Relaxed structures: Fm-3m Pd(111) on P42/mnm MoO2(101)

4 cells of Pd(111) on 1 of MoO2(101), with [1-21] along [010]; the film is strained by +2.9% and +1.8% in the plane and −2.0% along its normal. The learned potential PET-MAD placed the film on the substrate, for up to three pairs of terminations. DFT then relaxed up to 6 Å on each side of the interface, with the rest of the substrate held and the rest of the film rigid, and the same atoms of each slab alone.

The strained slab of Fm-3m Pd(111) alone (Pd24), relaxed in r2SCAN+rVV10:
24
Lattice="4.912 0 0 0 5.6079 0 0 0 24" pbc="T T F"
Pd 3.707 0.431 6.536
Pd 1.246 1.832 6.539
Pd 3.697 3.235 6.535
Pd 1.247 4.637 6.539
Pd 0.412 0.431 8.742
Pd 2.868 1.833 8.74
Pd 0.41 3.235 8.739
Pd 2.868 4.638 8.74
Pd 2.035 0.43 10.912
Pd 4.491 1.832 10.913
Pd 2.034 3.234 10.912
Pd 4.491 4.635 10.912
Pd 3.661 0.427 13.088
Pd 1.205 1.829 13.088
Pd 3.661 3.231 13.088
Pd 1.205 4.633 13.088
Pd 0.381 0.425 15.263
Pd 2.837 1.827 15.263
Pd 0.381 3.229 15.263
Pd 2.837 4.631 15.263
Pd 2.014 0.427 17.465
Pd 4.47 1.829 17.465
Pd 2.014 3.231 17.465
Pd 4.47 4.633 17.465
